Relaxed crystal structures

LiNiC3O6 (P-31m), relaxed in r2SCAN+U:
{"group": "P-31m", "cell": {"a": 9.122, "c": 5.347}, "sites": [["Ni", "2c", "1/3", "2/3", 0], ["Li", "2d", "1/3", "2/3", 0.5], ["C", "6k", 0.5366, 0, 0.1326], ["O", "12l", 0.6347, 0.1413, 0.2283]]}

Li2Co(CO3)2 (Fdd2), relaxed in r2SCAN+U:
{"group": "Fdd2", "cell": {"a": 11.079, "b": 16.338, "c": 5.264}, "sites": [["Li", "16b", 0.0215, 0.1668, 0], ["Co", "8a", 0, 0, 0.5249], ["C", "16b", 0.0538, 0.3498, 0.9608], ["O", "16b", 0.0281, 0.4024, 0.7871], ["O", "16b", 0.0544, 0.3749, 0.1917], ["O", "16b", 0.0787, 0.2756, 0.8979]]}

Li2Co(CO3)2 (P21/c), relaxed in r2SCAN+U:
{"group": "P2_1/n", "cell": {"a": 4.772, "b": 5.449, "c": 8.173, "beta": 88.69}, "sites": [["Co", "2a", 0, 0, 0], ["Li", "4e", 0.1264, 0.505, 0.1413], ["C", "4e", 0.5389, 0.2889, 0.1243], ["O", "4e", 0.8064, 0.3033, 0.0965], ["O", "4e", 0.3741, 0.231, 0.0109], ["O", "4e", 0.4325, 0.3396, 0.2679]]}
